Relaxed structures from a DFT study of CH3CH2C adsorbed on Ru(10-11)

They can include metastable forms and reference structures, such as a clean host or a free molecule. Learned potentials proposed many of the starting structures, and made any amorphous part.

A slab (C3H5Ru56), relaxed in rev-vdW-DF2 with the first 28 atoms held:
64
Lattice="9.7555 0 0 -4.8777 9.4871 0 0 0 25" pbc="T T F"
Ru 3.493 0 6
Ru 8.371 1.355 6
Ru 3.493 2.711 6
Ru -1.385 4.066 6
Ru 3.493 5.421 6
Ru -1.385 6.777 6
Ru 3.493 8.132 6
Ru 0.866 0 6.343
Ru 5.743 1.355 6.343
Ru 0.866 2.711 6.343
Ru 5.744 4.066 6.343
Ru 0.866 5.421 6.343
Ru 5.744 6.777 6.343
Ru 0.866 8.132 6.343
Ru 7.241 0 8.058
Ru 2.363 1.355 8.058
Ru 7.241 2.711 8.058
Ru 2.363 4.066 8.058
Ru -2.515 5.421 8.058
Ru 2.363 6.777 8.058
Ru -2.515 8.132 8.058
Ru 4.614 0 8.401
Ru -0.264 1.355 8.401
Ru 4.614 2.711 8.401
Ru -0.264 4.066 8.401
Ru 4.614 5.421 8.401
Ru -0.264 6.777 8.401
Ru 4.614 8.132 8.401
Ru 1.228 0.01 10.133
Ru 6.108 4.069 10.133
Ru 1.229 5.432 10.148
Ru 1.225 8.135 10.141
Ru 6.093 1.361 10.155
Ru 1.217 2.722 10.155
Ru 6.11 6.784 10.162
Ru 3.471 1.371 10.488
Ru 8.351 2.706 10.488
Ru 3.478 4.074 10.496
Ru -1.403 5.421 10.479
Ru 3.478 6.782 10.457
Ru -1.402 8.143 10.48
Ru 3.476 9.484 10.497
Ru 4.998 0.001 12.147
Ru 0.126 1.367 12.144
Ru 5.005 2.714 12.146
Ru 0.118 4.077 12.145
Ru 0.127 6.781 12.134
Ru 5.011 5.458 12.195
Ru 5.002 8.105 12.201
Ru 7.209 1.362 12.424
Ru 2.332 2.714 12.428
Ru 7.199 4.081 12.422
Ru -2.489 6.785 12.435
Ru -2.56 9.484 12.424
Ru 2.356 5.409 12.465
Ru 2.35 8.159 12.461
C 3.724 6.774 13.339
C 3.766 6.671 14.859
H 3.029 5.907 15.182
H 4.753 6.282 15.167
H 2.481 8.387 15.289
H 4.223 8.753 15.32
C 3.471 7.993 15.578
H 3.472 7.85 16.668

A slab (C3H5Ru56), relaxed in rev-vdW-DF2 with the first 28 atoms held:
64
Lattice="9.7555 0 0 -4.8777 9.4871 0 0 0 25" pbc="T T F"
Ru 3.493 0 6
Ru 8.371 1.355 6
Ru 3.493 2.711 6
Ru -1.385 4.066 6
Ru 3.493 5.421 6
Ru -1.385 6.777 6
Ru 3.493 8.132 6
Ru 0.866 0 6.343
Ru 5.743 1.355 6.343
Ru 0.866 2.711 6.343
Ru 5.744 4.066 6.343
Ru 0.866 5.421 6.343
Ru 5.744 6.777 6.343
Ru 0.866 8.132 6.343
Ru 7.241 0 8.058
Ru 2.363 1.355 8.058
Ru 7.241 2.711 8.058
Ru 2.363 4.066 8.058
Ru -2.515 5.421 8.058
Ru 2.363 6.777 8.058
Ru -2.515 8.132 8.058
Ru 4.614 0 8.401
Ru -0.264 1.355 8.401
Ru 4.614 2.711 8.401
Ru -0.264 4.066 8.401
Ru 4.614 5.421 8.401
Ru -0.264 6.777 8.401
Ru 4.614 8.132 8.401
Ru 1.227 0.003 10.145
Ru 6.105 1.366 10.133
Ru 1.23 5.425 10.132
Ru 6.106 6.787 10.148
Ru 1.214 2.716 10.155
Ru 6.095 4.077 10.155
Ru 1.232 8.138 10.16
Ru 8.353 0.011 10.48
Ru 3.476 1.354 10.498
Ru 8.349 2.726 10.487
Ru 3.472 4.062 10.489
Ru -1.4 5.43 10.496
Ru 3.475 6.778 10.48
Ru -1.398 8.136 10.455
Ru 0.115 1.357 12.148
Ru 5.003 2.722 12.145
Ru 0.127 4.07 12.146
Ru 4.996 5.433 12.146
Ru 5.006 8.137 12.134
Ru 0.127 6.815 12.196
Ru 0.126 9.462 12.198
Ru 7.194 1.355 12.422
Ru 2.33 2.716 12.425
Ru 7.21 4.068 12.428
Ru 2.32 5.437 12.422
Ru 2.388 8.14 12.436
Ru 2.354 0.026 12.459
Ru -2.521 6.761 12.464
C -1.161 8.138 13.339
C -1.213 8.132 14.862
H -1.826 7.268 15.191
H -1.766 9.031 15.201
H 0.697 7.169 15.271
H 0.764 8.947 15.274
C 0.15 8.079 15.559
H 0.022 8.082 16.651

A slab (C3H5Ru56), relaxed in rev-vdW-DF2 with the first 28 atoms held:
64
Lattice="9.7555 0 0 -4.8777 9.4871 0 0 0 25" pbc="T T F"
Ru 3.493 0 6
Ru 8.371 1.355 6
Ru 3.493 2.711 6
Ru -1.385 4.066 6
Ru 3.493 5.421 6
Ru -1.385 6.777 6
Ru 3.493 8.132 6
Ru 0.866 0 6.343
Ru 5.743 1.355 6.343
Ru 0.866 2.711 6.343
Ru 5.744 4.066 6.343
Ru 0.866 5.421 6.343
Ru 5.744 6.777 6.343
Ru 0.866 8.132 6.343
Ru 7.241 0 8.058
Ru 2.363 1.355 8.058
Ru 7.241 2.711 8.058
Ru 2.363 4.066 8.058
Ru -2.515 5.421 8.058
Ru 2.363 6.777 8.058
Ru -2.515 8.132 8.058
Ru 4.614 0 8.401
Ru -0.264 1.355 8.401
Ru 4.614 2.711 8.401
Ru -0.264 4.066 8.401
Ru 4.614 5.421 8.401
Ru -0.264 6.777 8.401
Ru 4.614 8.132 8.401
Ru 1.23 2.714 10.132
Ru 6.106 4.077 10.149
Ru 6.103 6.78 10.141
Ru 1.228 8.142 10.133
Ru 1.216 0.005 10.155
Ru 6.095 1.366 10.155
Ru 1.232 5.428 10.162
Ru 8.348 0.016 10.488
Ru 3.473 1.351 10.488
Ru 8.356 2.719 10.496
Ru 3.474 4.066 10.479
Ru -1.4 5.427 10.457
Ru 3.476 6.788 10.479
Ru -1.402 8.129 10.497
Ru 5.004 0.011 12.144
Ru 0.127 1.359 12.146
Ru 4.996 2.722 12.145
Ru 5.005 5.425 12.134
Ru 4.997 8.133 12.147
Ru 0.133 4.103 12.195
Ru 0.124 6.75 12.202
Ru 2.331 0.006 12.424
Ru 7.209 1.358 12.428
Ru 2.321 2.726 12.422
Ru 2.389 5.43 12.435
Ru 2.317 8.129 12.424
Ru 7.235 4.053 12.464
Ru -2.529 6.804 12.461
C -1.154 5.42 13.338
C -1.117 5.321 14.859
H -1.798 4.504 15.176
H -0.107 5.006 15.177
H -2.529 6.938 15.27
H -0.818 7.43 15.328
C -1.517 6.617 15.573
H -1.524 6.473 16.663

A slab (C3H5Ru56), relaxed in rev-vdW-DF2 with the first 28 atoms held:
64
Lattice="9.7555 0 0 -4.8777 9.4871 0 0 0 25" pbc="T T F"
Ru 3.493 0 6
Ru 8.371 1.355 6
Ru 3.493 2.711 6
Ru -1.385 4.066 6
Ru 3.493 5.421 6
Ru -1.385 6.777 6
Ru 3.493 8.132 6
Ru 0.866 0 6.343
Ru 5.743 1.355 6.343
Ru 0.866 2.711 6.343
Ru 5.744 4.066 6.343
Ru 0.866 5.421 6.343
Ru 5.744 6.777 6.343
Ru 0.866 8.132 6.343
Ru 7.241 0 8.058
Ru 2.363 1.355 8.058
Ru 7.241 2.711 8.058
Ru 2.363 4.066 8.058
Ru -2.515 5.421 8.058
Ru 2.363 6.777 8.058
Ru -2.515 8.132 8.058
Ru 4.614 0 8.401
Ru -0.264 1.355 8.401
Ru 4.614 2.711 8.401
Ru -0.264 4.066 8.401
Ru 4.614 5.421 8.401
Ru -0.264 6.777 8.401
Ru 4.614 8.132 8.401
Ru 1.227 2.715 10.144
Ru 1.227 8.144 10.144
Ru 1.217 0.006 10.152
Ru 6.096 1.363 10.153
Ru 6.109 4.073 10.15
Ru 1.242 5.428 10.16
Ru 6.109 6.783 10.151
Ru 8.359 0.007 10.5
Ru 3.481 1.357 10.499
Ru 8.346 2.708 10.481
Ru 3.478 4.06 10.47
Ru -1.385 5.424 10.486
Ru 3.475 6.791 10.475
Ru -1.411 8.143 10.476
Ru 5.008 5.423 12.136
Ru 5.01 0.003 12.152
Ru 0.134 1.366 12.154
Ru 4.999 2.717 12.153
Ru 0.125 4.093 12.189
Ru 0.124 6.769 12.184
Ru 4.999 8.134 12.155
Ru 7.218 1.372 12.428
Ru 2.356 2.672 12.423
Ru 7.202 4.07 12.43
Ru -2.553 6.781 12.426
Ru 2.356 8.186 12.427
Ru -2.537 9.48 12.427
Ru 2.402 5.427 12.482
C 0.739 5.436 13.615
C 0.563 5.436 15.101
H -1.459 4.618 15.158
H -1.393 6.4 15.156
H 1.044 4.53 15.513
C -0.905 5.49 15.543
H 1.109 6.302 15.519
H -0.982 5.494 16.64

A slab (C3H5Ru56), relaxed in rev-vdW-DF2 with the first 28 atoms held:
64
Lattice="9.7555 0 0 -4.8777 9.4871 0 0 0 25" pbc="T T F"
Ru 3.493 0 6
Ru 8.371 1.355 6
Ru 3.493 2.711 6
Ru -1.385 4.066 6
Ru 3.493 5.421 6
Ru -1.385 6.777 6
Ru 3.493 8.132 6
Ru 0.866 0 6.343
Ru 5.743 1.355 6.343
Ru 0.866 2.711 6.343
Ru 5.744 4.066 6.343
Ru 0.866 5.421 6.343
Ru 5.744 6.777 6.343
Ru 0.866 8.132 6.343
Ru 7.241 0 8.058
Ru 2.363 1.355 8.058
Ru 7.241 2.711 8.058
Ru 2.363 4.066 8.058
Ru -2.515 5.421 8.058
Ru 2.363 6.777 8.058
Ru -2.515 8.132 8.058
Ru 4.614 0 8.401
Ru -0.264 1.355 8.401
Ru 4.614 2.711 8.401
Ru -0.264 4.066 8.401
Ru 4.614 5.421 8.401
Ru -0.264 6.777 8.401
Ru 4.614 8.132 8.401
Ru 1.229 0.011 10.149
Ru 1.225 2.714 10.141
Ru 6.106 4.076 10.133
Ru 1.23 8.135 10.132
Ru 6.11 1.363 10.162
Ru 1.216 5.426 10.155
Ru 6.095 6.788 10.155
Ru 8.352 0 10.479
Ru 3.478 1.361 10.457
Ru 8.353 2.722 10.48
Ru 3.476 4.063 10.497
Ru -1.407 5.437 10.488
Ru 3.473 6.772 10.488
Ru -1.4 8.14 10.496
Ru 0.127 1.359 12.135
Ru 0.12 4.067 12.147
Ru 5.004 5.432 12.144
Ru 0.127 6.78 12.146
Ru 4.996 8.143 12.145
Ru 5.011 0.037 12.195
Ru 5.002 2.683 12.202
Ru 7.266 1.364 12.435
Ru 7.195 4.063 12.424
Ru 2.331 5.428 12.424
Ru -2.546 6.78 12.429
Ru 2.321 8.147 12.422
Ru 2.349 2.738 12.461
Ru -2.521 9.475 12.465
C 3.724 1.353 13.339
C 3.764 1.25 14.859
H 3.05 0.463 15.179
H 4.762 0.894 15.169
H 2.423 2.924 15.287
H 4.153 3.346 15.322
C 3.425 2.562 15.578
H 3.429 2.418 16.668
